Relaxed structures from a DFT study of an O vacancy near the interface of amorphous La2O3 on amorphous SiO2

They can include metastable forms and reference structures, such as a clean host or a free molecule. Learned potentials proposed many of the starting structures, and made any amorphous part.

A reaction's end (HLa36O123Si35, charge +1), relaxed in HSE06:
195
Lattice="11 0 0 0 11 0 0 0 26.0342" pbc="T T T"
O 4.529 5.794 0.001
La 4.903 10.455 0.048
Si 1.341 3.881 0.077
O 5.688 8.12 0.272
O 0.953 8.183 0.31
La 1.325 0.858 0.459
O 7.406 10.808 0.586
O 9.964 0.422 0.843
La 8.704 3.002 0.775
O 2.713 3.356 0.847
O 0.099 3.249 0.899
La 10.312 6.47 0.892
O 3.02 10.461 1.08
La 2.783 7.041 1.375
O 6.053 3.309 1.578
O 8.781 4.976 2.193
O 5.384 10.619 2.438
La 7.246 9.024 2.48
O 0.887 6.153 2.579
O 9.496 8.301 2.58
La 6.473 5.342 2.811
O 8.574 2.05 2.868
O 4.107 5.763 2.944
O 1.29 0.894 2.956
La 10.048 0.069 3.295
La 2.756 3.884 3.286
La 6.322 1.585 3.424
O 2.698 8.308 3.384
La 3.157 10.591 3.427
O 6.371 7.522 4.029
O 4.013 2.261 4.154
La 9.652 3.916 4.179
La 0.174 7.6 4.211
O 7.913 10.285 4.374
O 6.939 4.066 4.568
O 1.017 3.713 4.802
La 3.981 7.168 4.953
O 0.272 9.85 4.954
O 10.151 1.689 5.053
La 1.328 1.568 5.632
O 10.034 5.765 5.63
O 3.568 4.98 5.655
O 6.273 1.408 5.774
O 3.029 10.695 5.925
O 1.769 7.394 6.115
La 7.346 8.54 6.064
La 5.307 3.491 6.18
La 8.438 0.974 6.414
La 1.398 5.143 6.717
O 5.204 8.192 6.862
La 1.323 9.509 7.038
O 1.566 2.769 7.636
O 8.696 3.035 7.611
O 7.339 10.311 7.626
La 4.831 10.654 7.594
La 8.768 5.55 7.743
O 10.527 0.16 7.829
O 8.707 7.85 7.792
O 6.219 4.968 8.027
O 4.99 2.061 8.307
O 10.869 5.119 8.558
O 2.786 10.165 8.648
La 4.864 6.78 8.946
La 10.595 2.598 9.036
O 2.86 5.498 8.959
La 9.217 9.731 9.138
La 7.013 2.958 9.285
La 3.152 3.016 9.368
O 5.057 9.084 9.86
O 8.843 1.401 10.069
O 8.417 4.665 10.125
La 0.963 5.984 10.38
O 10.924 8.357 10.438
O 1.065 3.61 10.675
La 2.957 10.028 10.845
O 2.675 1.301 10.923
O 5.931 6.568 11.162
H 3.058 7.346 11.155
O 8.443 9.805 11.38
O 6.492 2.421 11.586
O 4.132 3.821 11.562
La 6.344 8.833 11.697
La 8.494 1.134 12.229
La 7.995 5.329 12.152
Si 5.344 3.16 12.432
O 4.899 10.581 12.414
La 1.925 2.64 12.561
La 10.247 8.714 12.589
O 10.604 6.221 12.66
La 4.285 6.035 12.838
O 0.009 1.422 12.975
O 1.565 9.663 12.97
O 1.937 5.109 13.109
O 8.828 3.36 13.231
O 5.958 4.428 13.227
O 8.149 7.6 13.331
O 4.573 2.084 13.415
Si 4.738 0.482 13.723
Si 0.563 5.604 13.812
O 5.668 7.662 13.897
O 9.495 10.651 13.951
O 3.325 0.145 14.436
Si 10.594 0.733 14.393
Si 2.044 10.137 14.427
O 6.083 0.339 14.644
O 10.823 4.39 14.613
Si 7.126 7.734 14.595
Si 9.477 3.454 14.697
O 0.94 6.766 14.925
O 0.862 0.017 15.144
O 9.939 1.989 15.248
O 2.512 8.823 15.269
O 3.527 6.294 15.409
O 7.329 9.141 15.384
O 8.343 4.106 15.679
O 7.455 6.573 15.681
Si 2.232 7.313 15.727
Si 6.704 10.52 15.913
O 5.691 4.758 16.192
Si 7.292 5.13 16.37
Si 4.269 5.391 16.607
O 7.824 0.4 16.682
O 5.475 10.242 16.921
O 3.163 4.27 16.976
O 2.108 7.327 17.338
O 0.996 2.874 17.734
O 4.499 6.414 17.835
Si 8.305 1.15 18.028
O 7.653 5.159 17.96
O 9.913 1.33 18.115
O 7.598 2.597 18.184
Si 2.406 3.511 18.19
Si 3.349 7.423 18.394
O 3.926 8.903 18.52
Si 5.201 9.872 18.462
O 3.419 2.346 18.646
Si 10.781 2.537 18.76
O 9.797 3.82 18.921
Si 8.18 3.94 18.893
O 6.534 9.15 19.077
O 4.847 0.212 19.291
O 7.868 0.343 19.343
O 1.987 4.522 19.391
Si 3.779 1.291 19.81
O 2.878 6.925 19.826
Si 7.62 9.917 20.013
O 0.396 2.159 20.217
O 9.065 9.215 20.238
O 2.448 0.52 20.302
O 7.662 4.067 20.418
Si 2.522 5.526 20.535
O 4.411 2.166 21.021
Si 1.119 1.003 21.102
O 3.854 4.82 21.102
O 0.351 8.216 21.194
O 0.056 10.806 21.199
Si 10.272 9.409 21.323
O 6.857 10.148 21.409
O 1.502 5.941 21.732
Si 4.411 3.532 21.876
Si 7.47 3.836 21.998
Si 1.359 7.494 22.237
O 2.884 8.099 22.232
O 5.893 3.869 22.369
O 1.65 1.551 22.534
O 8.027 2.393 22.516
O 8.146 5.03 22.833
O 9.559 9.386 22.761
Si 6.326 10.095 22.896
O 4.772 9.698 23.095
O 3.524 3.329 23.219
Si 3.883 8.381 23.448
O 6.404 0.549 23.596
O 0.846 7.784 23.739
O 7.182 9.027 23.749
Si 2.469 2.19 23.781
O 4.908 7.202 23.829
Si 7.561 1.668 23.9
Si 8.762 8.707 23.957
O 9.001 7.134 24.077
Si 8.3 5.683 24.301
O 8.806 0.89 24.606
O 1.367 2.978 24.695
O 3.373 1.333 24.811
O 3.05 8.696 24.816
O 0.964 10.348 24.761
Si 1.347 8.833 24.934
O 6.968 2.705 24.954
O 6.859 5.967 25.025
O 9.195 4.893 25.338
Si 5.515 6.847 25.316
O 9.195 9.331 25.378
La 4.857 3.522 25.721
Si 8.839 10.843 25.893
O 1.337 5.457 25.955

A reaction's end (HLa36O123Si35, charge +1), relaxed in HSE06:
195
Lattice="11 0 0 0 11 0 0 0 26.0342" pbc="T T T"
La 4.946 10.427 0.047
Si 1.357 3.874 0.085
O 5.692 8.095 0.263
O 0.974 8.179 0.322
La 1.357 0.847 0.449
O 7.43 10.794 0.585
O 9.989 0.411 0.825
La 8.737 2.984 0.769
O 2.733 3.344 0.841
O 0.122 3.248 0.923
La 10.342 6.466 0.91
O 3.063 10.463 1.077
La 2.812 7.03 1.373
O 6.066 3.28 1.566
O 8.811 4.971 2.193
O 5.422 10.589 2.443
La 7.293 9.006 2.493
O 0.917 6.143 2.592
O 9.569 8.335 2.606
La 6.505 5.311 2.8
O 1.319 0.86 2.937
O 8.602 2.029 2.854
O 4.145 5.752 2.923
La 10.094 0.03 3.277
La 2.796 3.873 3.283
La 6.356 1.572 3.4
O 2.738 8.305 3.39
La 3.194 10.588 3.415
O 6.453 7.472 3.998
O 4.033 2.222 4.132
La 9.713 3.925 4.164
La 0.246 7.605 4.239
O 7.965 10.27 4.368
O 6.962 3.997 4.548
O 1.064 3.71 4.807
La 4.061 7.161 4.939
O 10.196 1.685 5.008
O 0.332 9.849 5.007
La 1.352 1.541 5.624
O 3.633 4.965 5.63
O 10.046 5.777 5.626
O 6.261 1.338 5.78
O 3.065 10.717 5.962
O 1.838 7.389 6.143
La 7.47 8.477 6.074
La 5.344 3.476 6.171
La 8.49 0.978 6.352
La 1.488 5.113 6.737
O 5.327 8.158 6.746
La 1.441 9.482 7.093
La 4.983 10.726 7.425
O 7.436 10.319 7.536
O 1.612 2.726 7.631
O 8.769 3.003 7.608
La 8.853 5.553 7.777
O 10.613 0.22 7.86
O 8.806 7.857 7.896
O 6.278 4.908 8.006
O 5.046 2.033 8.275
O 10.952 5.131 8.565
O 3.066 9.877 8.726
O 2.939 5.319 8.905
La 4.936 6.65 8.938
La 10.643 2.53 9.029
La 9.208 9.843 9.199
La 7.073 2.929 9.27
La 3.189 2.89 9.374
H 4.484 9.275 9.422
O 5.444 9.072 9.551
O 8.871 1.348 10.083
O 8.453 4.627 10.107
La 1.106 5.832 10.412
O 0.117 8.997 10.566
O 1.092 3.6 10.691
O 2.469 1.25 10.902
La 2.31 9.952 10.91
O 6.018 6.553 11.126
O 4.098 3.789 11.539
O 8.342 9.815 11.456
O 6.462 2.381 11.551
La 6.213 8.821 11.758
La 7.969 5.358 12.118
La 8.467 1.149 12.262
Si 5.328 3.146 12.401
O 4.756 10.557 12.394
La 1.935 2.625 12.6
O 10.608 6.306 12.598
La 10.146 8.797 12.7
La 4.239 6.031 12.863
O 0.003 1.469 13.055
O 1.888 5.111 13.108
O 8.784 3.376 13.234
O 5.96 4.415 13.168
O 1.379 9.708 13.168
O 4.54 2.079 13.385
O 8.093 7.59 13.366
Si 4.658 0.467 13.693
Si 0.523 5.674 13.783
O 5.62 7.634 13.944
O 9.466 10.722 14.036
O 3.246 0.208 14.457
Si 10.565 0.812 14.481
O 6.007 0.316 14.617
O 10.729 4.507 14.6
Si 7.077 7.733 14.633
Si 1.964 10.209 14.571
Si 9.42 3.522 14.7
O 0.911 6.842 14.893
O 0.813 0.126 15.293
O 9.903 2.083 15.298
O 3.466 6.337 15.418
O 2.461 8.903 15.404
O 7.293 9.163 15.373
O 8.272 4.151 15.675
O 7.413 6.621 15.76
Si 2.179 7.361 15.752
Si 6.649 10.535 15.898
O 5.634 4.792 16.18
Si 7.231 5.157 16.395
Si 4.211 5.419 16.603
O 7.768 0.432 16.652
O 5.441 10.242 16.928
O 3.114 4.288 16.97
O 2.046 7.313 17.365
O 0.963 2.885 17.741
O 4.451 6.427 17.84
Si 8.265 1.152 18.009
O 7.587 5.154 17.985
O 9.873 1.335 18.101
O 7.553 2.593 18.192
Si 2.377 3.518 18.189
Si 3.3 7.431 18.405
O 3.88 8.911 18.523
Si 5.165 9.87 18.468
O 3.397 2.352 18.629
Si 10.741 2.54 18.755
O 9.754 3.821 18.914
Si 8.135 3.934 18.901
O 6.491 9.139 19.092
O 4.819 0.215 19.294
O 7.839 0.321 19.312
O 1.976 4.517 19.407
Si 3.755 1.304 19.801
O 2.845 6.932 19.842
Si 7.598 9.906 20.006
O 0.349 2.157 20.214
O 9.046 9.207 20.233
O 2.421 0.54 20.294
O 7.63 4.055 20.43
Si 2.511 5.526 20.546
O 4.391 2.18 21.008
Si 1.089 1.01 21.096
O 3.857 4.837 21.103
O 0.339 8.208 21.201
O 0.039 10.8 21.19
Si 10.258 9.402 21.317
O 6.858 10.157 21.413
O 1.492 5.931 21.747
Si 4.397 3.54 21.874
Si 7.454 3.814 22.009
Si 1.348 7.487 22.244
O 2.874 8.092 22.238
O 5.878 3.853 22.392
O 1.619 1.56 22.529
O 8.013 2.364 22.507
O 8.15 4.994 22.845
O 9.55 9.382 22.757
Si 6.323 10.088 22.896
O 4.77 9.685 23.09
O 3.495 3.34 23.207
Si 3.885 8.366 23.445
O 6.396 0.536 23.614
O 0.841 7.775 23.749
Si 2.452 2.193 23.771
O 4.918 7.19 23.816
O 7.18 9.024 23.755
Si 7.568 1.646 23.9
Si 8.759 8.694 23.952
O 8.991 7.12 24.053
Si 8.309 5.666 24.303
O 8.817 0.863 24.59
O 1.356 2.974 24.702
O 3.368 1.336 24.789
O 3.059 8.674 24.819
O 0.98 10.335 24.762
Si 1.358 8.82 24.939
O 6.995 2.691 24.957
O 6.863 5.942 25.024
O 9.213 4.897 25.348
Si 5.519 6.825 25.303
O 9.205 9.307 25.376
La 4.871 3.501 25.702
Si 8.861 10.825 25.884
O 1.354 5.451 25.965
O 4.527 5.772 26.012
